Relaxed structures: amorphous Zr50N40Ir10

A learned potential made each cell by melting and quenching, and DFT then relaxed it at 0 K.

A cell of the glass, with its volume free (10 Ir, 40 N and 50 Zr atoms), relaxed in r2SCAN:
100
Lattice="11.5147 0 0 0 11.5147 0 0 0 11.5147" pbc="T T T"
N 4.521 0.505 0.044
N 1.619 10.354 0.245
Zr 7.173 7.234 0.538
N 2.592 7.379 0.552
Ir 3.889 3.983 0.771
N 10.123 11.215 0.902
N 0.37 5.562 0.968
N 5.306 8.361 1.011
N 7.084 10.982 1.199
Zr 9.932 4.923 1.331
Zr 5.998 1.429 1.353
Zr 10.738 1.868 1.533
Ir 6.539 4.763 1.46
Zr 2.927 1.206 1.585
Zr 3.229 9.323 1.631
N 11.023 8.572 1.755
Zr 4.303 6.606 1.975
Zr 1.053 7.198 2.059
Ir 8.102 2.614 2.167
Zr 1.442 3.98 2.223
Zr 0.363 10.54 2.16
N 7.869 8.001 2.425
N 2.453 11.003 2.7
Zr 8.733 11.386 2.687
N 10.834 3.678 2.792
Zr 6.407 9.44 2.823
N 4.855 1.407 3.081
N 2.902 7.76 3.304
Zr 9.75 8.111 3.349
N 10.946 0.746 3.38
N 2.441 2.382 3.382
Zr 4.424 3.594 3.556
Zr 7.077 6.309 3.715
N 4.918 5.884 4.024
N 9.7 9.994 4.155
N 7.066 10.956 4.206
Zr 9.791 2.362 4.348
Zr 3.314 0.313 4.417
Zr 11.024 5.186 4.446
Zr 6.434 1.414 4.541
Ir 1.64 9.06 4.516
Ir 7.409 3.84 4.648
N 9.332 6.413 4.568
Zr 2.672 5.914 4.659
Zr 4.38 8.22 4.918
Zr 11.333 10.997 5.153
Zr 1.755 2.899 5.32
N 11.199 3.273 5.485
Ir 5.403 10.598 5.587
N 3.594 4 5.697
Zr 8.314 10.252 5.756
N 2.072 0.917 6.156
Zr 5.458 5.314 6.18
N 1.059 5.535 6.166
Zr 0.561 7.615 6.401
N 3.716 6.709 6.481
Ir 6.725 8.249 6.51
Zr 8.746 6.513 6.601
Zr 4.34 2.294 6.904
N 10.187 10.737 6.85
Zr 2.517 10.337 7.174
Zr 11.165 4.185 7.387
Zr 7.842 3.372 7.454
Zr 2.63 5.179 7.714
N 10.176 7.731 7.655
N 9.269 4.854 7.899
N 1.617 8.519 7.876
Zr 9.632 0.817 8.121
Zr 4.523 7.745 8.146
Zr 5.449 10.9 8.2
Zr 1.65 1.655 8.345
N 11.143 2.186 8.296
Zr 11.187 9.549 8.425
N 3.869 0.853 8.546
Ir 5.553 3.968 8.599
Ir 6.718 6.41 8.617
N 1.227 11.115 8.831
Zr 8.004 8.915 8.964
N 0.517 5.055 9.155
N 3.981 9.556 9.188
N 3.18 6.448 9.446
Zr 10.153 6.418 9.519
N 8.58 2.113 9.575
N 6.964 10.56 9.707
N 9.8 10.62 9.727
Zr 10.536 3.117 10.137
Zr 4.274 2.351 10.188
N 0.026 8.1 10.189
Zr 2.161 8.288 10.158
Zr 3.01 11.133 10.273
Zr 4.872 5.619 10.504
Zr 0.171 0.131 10.742
N 8.758 7.803 10.712
Zr 7.555 3.737 10.751
N 9.424 4.799 10.792
Zr 1.708 5.351 10.904
Zr 8.486 0.386 10.987
Ir 1.612 2.47 11.174
Zr 5.68 10.167 11.34
Zr 10.2 9.071 11.415

A cell of the glass, with its volume free (10 Ir, 40 N and 50 Zr atoms), relaxed in r2SCAN:
100
Lattice="11.5562 0 0 0 11.5562 0 0 0 11.5562" pbc="T T T"
N 10.567 4.982 0.116
N 5.164 8.653 0.167
Ir 8.257 0.528 0.475
Zr 6.024 4.575 0.486
Zr 3.57 10.345 0.527
Ir 2.195 1.258 0.652
Zr 11.074 0.766 1.049
Zr 6.862 7.451 0.981
N 8.02 5.464 1.107
Zr 9.533 3.531 1.239
N 2.045 5.529 1.276
Zr 10.002 6.896 1.335
Zr 3.436 7.122 1.251
Zr 5.812 1.002 1.383
N 10.898 8.791 1.4
N 2.32 9.025 1.542
N 5.156 3.007 1.591
Zr 3.085 3.712 1.7
N 5.28 6.187 1.922
Zr 8.997 9.915 2
N 4.617 10.994 2.448
Ir 0.631 2.739 2.484
N 8.159 7.909 2.564
N 10.555 11.156 2.808
Zr 0.624 9.598 2.891
Zr 3.107 0.726 3.208
Zr 8.638 1.237 3.247
N 8.736 3.457 3.195
N 6.621 1.399 3.282
Zr 1.201 5.539 3.277
Zr 8.187 5.534 3.296
N 10.503 5.854 3.269
Zr 3.882 9.214 3.495
N 2.819 7.181 3.597
Zr 5.5 3.095 3.755
N 3.589 4.258 3.752
Zr 4.716 6.131 3.889
N 7.941 10.523 3.907
Zr 0.189 0.853 4.081
N 6.418 4.882 4.408
Zr 10.417 3.641 4.482
N 5.456 8.222 4.624
Zr 7.513 8.501 4.566
Zr 5.958 11.525 4.665
N 4.476 1.694 4.995
N 9.981 1.503 5.127
N 8.471 6.709 5.147
Zr 10.523 7.028 5.094
Zr 2.598 3.088 5.333
N 1.764 1.106 5.418
Zr 9.368 10.876 5.534
Zr 2.093 7.626 5.555
Ir 0.158 9.462 5.622
Zr 2.933 10.934 5.917
Ir 0.907 5.188 5.951
N 9.167 4.097 6.134
N 7.231 0.83 6.176
Zr 7.315 5.189 6.25
N 8.165 9.191 6.622
Zr 4.821 8.506 6.732
N 5.03 10.891 6.722
Zr 8.651 2.214 6.949
Zr 0.353 0.576 7.101
Zr 5.347 1.911 7.12
N 6.725 3.427 7.342
N 6.101 6.474 7.477
N 9.609 0.06 7.563
Zr 10.377 4.951 7.619
N 3.12 7.533 7.689
Zr 7.152 10.851 7.712
N 2.124 11.274 7.934
Zr 10.144 9.234 7.959
Ir 3.232 3.291 8.065
Zr 2.154 5.747 8.244
Zr 1.663 9.082 8.231
Zr 7.489 7.88 8.269
Zr 5.475 4.782 8.704
Zr 4.214 10.881 8.748
N 5.72 9.133 8.759
N 9.539 3.494 8.864
N 0.021 1.339 9.015
Ir 11.233 7.076 9.027
N 8.455 9.803 9.295
Zr 9.808 0.035 9.705
N 11.453 10.135 9.712
Zr 4.202 7.954 9.841
Zr 1.442 0.086 9.917
Ir 6.01 0.84 9.947
Zr 7.909 2.66 10.058
Zr 11.189 2.986 10.084
N 6.969 4.525 10.145
N 2.781 9.612 10.099
Zr 8.866 5.544 10.398
Zr 3.889 2.346 10.468
Ir 3.649 5.301 10.536
Ir 8.829 8.091 10.648
Zr 6.793 10.002 10.721
Zr 0.859 5.741 11.091
N 9.783 1.843 11.207
Zr 0.695 8.838 11.314

A cell of the glass, with its volume free (10 Ir, 40 N and 50 Zr atoms), relaxed in r2SCAN:
100
Lattice="11.5728 0 0 0 11.5728 0 0 0 11.5728" pbc="T T T"
N 7.504 4.187 0.092
N 8.702 0.861 0.328
Zr 5.364 4.063 0.322
N 6.335 7.212 0.274
Zr 1.77 11.099 0.325
N 3.063 9.339 0.549
Zr 0.737 2.608 0.647
Zr 8.207 6.043 0.755
N 1.085 6.809 0.77
Ir 5.073 0.495 0.894
Zr 10.647 8.644 0.941
N 11.382 10.572 1.115
Ir 3.343 2.356 1.237
Zr 8.558 2.778 1.158
N 8.661 9.215 1.157
Zr 2.811 5.079 1.543
Zr 7.361 10.857 1.877
Ir 10.512 4.507 2.081
Zr 5.646 7.196 2.206
Zr 4.001 9.951 2.354
N 4.812 5.159 2.482
Zr 0.429 6.55 2.679
N 7.205 2.737 2.759
N 6.326 9.233 2.774
N 7.569 6.524 2.945
Zr 10.782 11.342 3.031
Ir 11.379 2.277 3.217
N 10.534 8.002 3.239
Zr 5.521 1.612 3.292
Zr 8.337 8.474 3.262
N 8.735 0.076 3.391
N 2.5 10.892 3.393
Zr 2.312 1.379 3.5
N 2.098 5.538 3.532
N 4.134 8.198 3.637
Zr 6.718 4.644 3.655
Zr 8.956 2.383 4.112
Zr 9.409 5.835 4.209
Zr 3.847 4.124 4.25
N 5.913 11.416 4.515
Zr 0.711 4.317 4.847
Zr 2.947 7.021 4.803
N 3.92 2.083 4.884
Zr 5.651 9.228 4.942
N 11.443 10.672 4.919
N 8.378 4.187 5.062
Zr 10.988 8.704 5.216
Zr 7.956 11.407 5.338
Zr 2.111 10.232 5.411
N 5.506 4.793 5.45
N 1.474 8.08 5.732
Zr 11.442 1.092 5.988
N 2.548 4.87 6.005
N 10.96 5.711 5.979
Zr 4.604 0.44 6.125
N 9.242 1.621 6.089
Ir 8.225 8.765 6.069
N 4.199 9.888 6.331
N 2.086 0.506 6.43
Zr 6.806 3.682 6.613
Zr 2.494 2.708 6.846
N 0.361 3.079 6.832
Zr 9.876 3.885 6.751
Zr 4.223 5.431 7.213
Zr 1.258 6.254 7.308
N 8.218 5.248 7.488
Zr 9.766 6.865 7.487
Ir 0.994 8.838 7.73
Zr 6.957 7 7.763
Zr 3.828 8.429 7.853
Zr 6.776 10.239 8.021
Zr 8.852 1.221 8.089
Ir 6.06 1.357 8.143
Zr 9.983 9.982 8.142
N 10.987 0.424 8.154
Zr 1.529 11.361 8.476
N 9.606 3.086 8.838
N 2.256 2.22 8.855
N 2.99 6.461 8.861
Zr 0.107 2.484 9.086
Ir 5.426 3.902 9.081
N 5.827 8.638 9.152
Zr 8.118 4.433 9.5
N 8.457 10.831 9.478
Zr 3.912 1.582 9.916
Zr 2.749 4.459 9.867
Ir 11.276 8.515 9.905
Zr 5.097 6.653 10.083
Ir 9.24 6.988 10.148
N 2.877 11.244 10.075
N 0.768 3.979 10.541
Zr 7.079 0.617 10.578
Zr 2.155 7.69 10.648
Zr 4.42 9.958 10.605
N 0.302 1.07 10.823
Zr 7.511 8.845 10.783
Zr 10.251 11.359 10.998
Zr 11.272 5.591 11.259
N 3.725 5.724 11.401
N 6.298 10.504 11.525

A cell of the glass, with its volume free (10 Ir, 40 N and 50 Zr atoms), relaxed in r2SCAN:
100
Lattice="11.3841 0 0 0 11.3841 0 0 0 11.3841" pbc="T T T"
Zr 2.919 5.738 0.071
Zr 5.349 11.146 0.24
Zr 10.169 0.189 0.565
Zr 2.727 8.705 0.637
Zr 8.311 5.678 0.749
N 1.147 7.171 0.658
N 5.873 1.719 0.862
Zr 11.355 5.344 0.865
Zr 5.783 7.474 0.928
N 6.536 9.465 1.106
N 9.565 9.566 1.062
Ir 9.83 3.006 1.322
N 7.754 3.654 1.425
N 3.659 10.695 1.486
N 0.661 0.652 1.631
Zr 1.432 2.714 1.589
Zr 5.585 3.936 1.681
N 3.562 2.839 1.844
Zr 10.778 8.098 2.008
N 6.561 5.91 2.107
N 4.089 7.688 2.194
N 1.501 4.88 2.368
N 9.807 6.115 2.476
Zr 7.598 1.687 2.74
Zr 7.857 9.9 2.673
N 1.296 8.79 2.786
Zr 1.839 10.752 2.757
Zr 2.208 6.84 2.934
Zr 4.531 1.18 2.966
N 6.222 11.261 3.233
Zr 10.769 1.303 3.436
N 9.473 3.036 3.417
Zr 8.065 4.773 3.421
Zr 4.712 9.426 3.384
Zr 3.061 3.925 3.823
Zr 5.135 6.296 3.779
N 1.141 2.582 3.876
Zr 11.177 4.381 3.944
N 8.702 0.572 4.346
N 3.407 11.153 4.32
Ir 5.904 3.272 4.45
N 0.399 11.033 4.485
Ir 7.138 8.01 4.588
N 3.67 7.941 4.832
Zr 9.629 7.051 4.851
Zr 0.58 8.932 4.87
N 9.327 4.818 5.295
Zr 6.708 11.367 5.411
Zr 1.85 1.071 5.458
Zr 8.693 2.69 5.642
Zr 9.923 11.034 5.818
Zr 2.195 6.505 5.916
N 10.161 8.939 6.05
Ir 1.554 3.791 6.127
Ir 4.44 4.907 6.089
Zr 3.193 9.739 6.132
Zr 7.457 5.447 6.489
Zr 5.165 7.523 6.527
Ir 11.037 1.847 6.933
N 1.568 8.572 6.935
N 8.114 10.73 6.885
Zr 8.211 8.627 6.98
Zr 5.548 2.688 7.128
N 9.285 6.631 7.107
N 5.754 0.615 7.23
N 2.749 0.143 7.265
Zr 10.514 4.74 7.285
N 3.75 6.193 7.666
Zr 11.064 7.832 7.716
N 4.346 9.007 7.849
N 6.728 6.993 8.013
Ir 7.839 3.474 8.346
Zr 0.95 10.608 8.341
Zr 2.352 4.708 8.413
Zr 7.566 0.424 8.506
Zr 2.416 1.839 8.528
Zr 4.514 10.983 8.546
N 4.162 3.331 8.764
Zr 2.711 7.872 8.847
Zr 5.373 5.045 9.146
Zr 8.61 6.572 9.222
N 9.381 8.645 9.209
Zr 10.512 1.716 9.402
Zr 5.727 8.272 9.405
Ir 0.42 6.107 9.605
N 6.355 10.33 9.696
N 2.037 9.524 10.046
Ir 9.785 4.262 10.135
N 3.789 0.734 10.187
N 11.278 11.11 10.175
N 8.599 0.496 10.43
Ir 1.105 3.379 10.462
Zr 11.232 8.782 10.539
N 4.149 7.459 10.635
N 7.32 7.218 10.812
Zr 8.121 9.494 10.774
Zr 4.012 2.696 10.936
Zr 7.762 2.416 10.984
Zr 1.879 0.07 11.081
N 4.863 4.708 11.195

A cell of the glass, with its volume free (10 Ir, 40 N and 50 Zr atoms), relaxed in r2SCAN:
100
Lattice="11.5621 0 0 0 11.5621 0 0 0 11.5621" pbc="T T T"
N 7.286 0.835 0.122
Zr 0.369 3.278 0.444
Zr 10.865 8.584 0.599
N 3.74 11.074 0.589
N 10.231 1.331 0.667
Zr 5.132 9.48 0.846
N 4.517 2.473 0.916
Zr 9.274 4.981 0.971
Zr 8.592 11.002 1.133
Zr 2.156 9.673 1.31
N 7.989 3.375 1.519
Zr 2.377 6.526 1.457
Zr 2.741 1.141 1.567
N 7.036 9.674 1.634
Zr 6.517 1.909 1.74
Zr 7.726 7.648 1.774
N 10.833 3.896 2.104
N 1.015 8.052 2.066
Ir 5.249 6.362 2.299
Zr 9.673 2.155 2.516
Zr 4.208 3.909 2.474
N 9.296 6.219 2.676
N 4.542 9.511 2.905
Ir 9.807 9.496 2.869
N 7.896 0.715 3.001
N 1.749 11.043 2.951
Ir 2.014 2.992 3.335
Zr 7.243 4.654 3.303
Zr 11.475 5.458 3.417
N 5.728 3.111 3.744
Zr 6.587 10.264 3.672
Ir 2.695 5.637 3.945
Zr 0.629 9.133 4.036
Zr 3.459 10.716 4.147
N 10.615 1.346 4.203
Zr 4.221 7.827 4.197
N 5.26 0.288 4.321
Zr 9.342 7.52 4.413
Zr 1.023 0.886 4.715
Ir 6.756 7.042 4.744
Zr 7.103 1.684 4.847
N 8.383 3.498 4.755
Zr 9.531 11.143 4.885
Zr 4.162 2.029 5.088
N 11.097 4.507 5.131
N 2.587 9.005 5.161
N 11.414 7.451 5.303
Zr 10.178 2.745 5.69
N 7.421 10.898 5.696
Zr 4.833 5.034 5.751
N 0.092 10.634 5.833
Zr 1.607 3.932 5.907
N 3.014 0.42 6.004
Zr 8.052 5.112 6.235
Zr 1.945 7.18 6.254
Zr 7.467 8.888 6.595
N 5.974 1.501 6.658
Zr 5.232 11.13 6.697
N 0.567 2.187 6.757
N 3.684 3.46 6.832
Zr 10.885 5.819 6.756
Ir 4.839 7.384 6.961
Zr 10.758 8.922 7.044
Zr 2.132 10.219 7.022
N 6.42 4.488 7.174
N 1.216 5.345 7.462
Zr 7.94 0.539 7.649
Zr 11.144 0.432 7.674
Zr 2.505 1.686 7.79
N 1.14 8.481 7.813
N 9.497 10.511 7.806
Ir 8.877 7.094 8.123
Zr 5.484 2.901 8.195
N 3.857 10.36 8.268
Zr 3.064 5.222 8.573
Zr 6.241 6.022 8.607
N 6.729 10.497 8.587
N 1.315 -0.001 8.731
Zr 11.521 3.412 8.816
Zr 5.128 8.993 9.1
N 7.25 1.871 9.158
N 4.149 1.449 9.423
N 10.358 1.468 9.36
Zr 8.609 9.475 9.526
N 4.972 4.426 9.72
Zr 1.555 8.108 9.833
Zr 10.476 6.017 9.983
Zr 6.013 0.462 10.131
Zr 2.917 11.214 10.129
Zr 8.886 2.223 10.653
Zr 3.479 3.065 10.731
N 10.166 3.974 10.693
Zr 11.391 0.154 10.831
Ir 1.558 5.464 10.774
Ir 8.028 6.857 10.814
Ir 3.869 7.602 11.072
N 1.03 9.832 11.148
N 9.794 10.212 11.077
N 1.653 1.516 11.412
Zr 5.667 5.595 11.463

A cell of the glass, with its volume free (10 Ir, 40 N and 50 Zr atoms), relaxed in r2SCAN:
100
Lattice="11.4539 0 0 0 11.4539 0 0 0 11.4539" pbc="T T T"
Zr 2.151 3.329 0.045
Zr 10.412 8.307 0.045
Zr 4.167 0.646 0.346
Zr 7.095 10.04 0.383
N 7.522 3.092 0.523
Zr 2.215 6.7 0.505
N 3.628 10.037 0.497
Zr 1.468 10.049 0.812
N 6.708 5.627 0.876
Zr 5.388 3.752 0.972
Zr 10.051 11.214 1.105
Ir 1.315 1.183 1.547
Ir 10.733 6.099 1.495
N 4.069 6.94 1.579
N 3.25 4.137 1.67
N 6.417 8.467 1.662
Zr 8.438 4.757 1.931
Zr 7.687 1.454 1.97
N 5.158 1.769 2.028
N 10.59 9.346 2.093
Zr 4.194 9.112 2.327
N 8.186 10.732 2.25
Ir 10.386 1.987 2.352
N 1.3 6.198 2.439
N 2.089 9.128 2.582
Zr 6.053 6.625 2.729
Zr 8.489 8.54 2.818
Zr 3.197 2.413 2.911
Zr 0.385 4.195 2.929
Zr 3.193 5.715 3.222
Zr 0.408 8.032 3.252
N 4.535 10.709 3.662
N 7.387 2.426 3.813
N 7.842 6.202 3.802
Zr 2.092 10.859 3.928
Zr 10.013 10.772 4.074
Zr 5.645 1.257 4.232
Ir 0.847 1.714 4.284
Zr 9.774 5.797 4.626
Zr 9.35 2.412 4.757
Zr 6.832 4.195 4.896
N 8.53 9.28 4.869
N 0.319 9.813 4.928
Ir 2.183 3.799 4.983
Ir 4.468 7.312 5.259
N 5.18 2.932 5.602
Zr 7.303 7.481 5.645
Zr 4.832 10.007 5.606
N 9.625 0.545 5.878
N 2.796 10.965 5.871
Zr 3.44 1.502 6.236
Ir 11.281 3.729 6.169
Zr 1.214 5.987 6.165
Zr 10.501 8.436 6.17
N 5.699 0.376 6.323
Zr 4.152 4.819 6.315
N 8.118 3.029 6.459
N 9.172 6.771 6.502
Zr 0.453 0.274 6.576
Zr 8.207 10.475 6.634
Zr 2.29 9.127 6.782
Zr 6.358 2.439 7.362
N 0.668 7.735 7.382
N 6.731 9.04 7.387
Zr 9.001 4.817 7.451
Ir 6.382 5.443 7.595
Zr 9.408 1.803 7.797
N 2.667 5.33 7.799
N 9.579 9.38 7.912
N 4.067 9.671 7.921
Zr 5.107 7.781 8.026
N 7.704 0.528 8.376
Zr 1.398 3.551 8.384
N 10.849 0.273 8.458
Zr 5.735 10.9 8.503
Ir 2.714 1.21 8.714
Zr 8.311 7.716 8.752
Zr 0.183 9.439 8.902
Zr 1.718 6.895 9.027
N 8.478 3.097 9.328
N 9.199 5.916 9.405
N 6.376 6.534 9.442
Zr 4.113 5.12 9.498
Zr 9.209 10.791 9.622
Ir 4.458 2.623 9.947
N 3.783 7.308 9.931
Zr 3.282 9.427 9.918
Zr 0.598 0.909 10.113
N 0.136 3.055 10.109
Zr 7.047 1.665 10.288
Zr 7.52 4.838 10.274
N 1.892 5.2 10.447
Zr 10.928 5.249 10.396
N 8.441 8.921 10.64
N 5.759 11.2 10.593
N 1.335 8.374 10.766
N 11.043 10.408 10.847
N 8.478 0.533 11.322
Zr 9.749 2.65 11.269
Zr 5.532 7.209 11.307
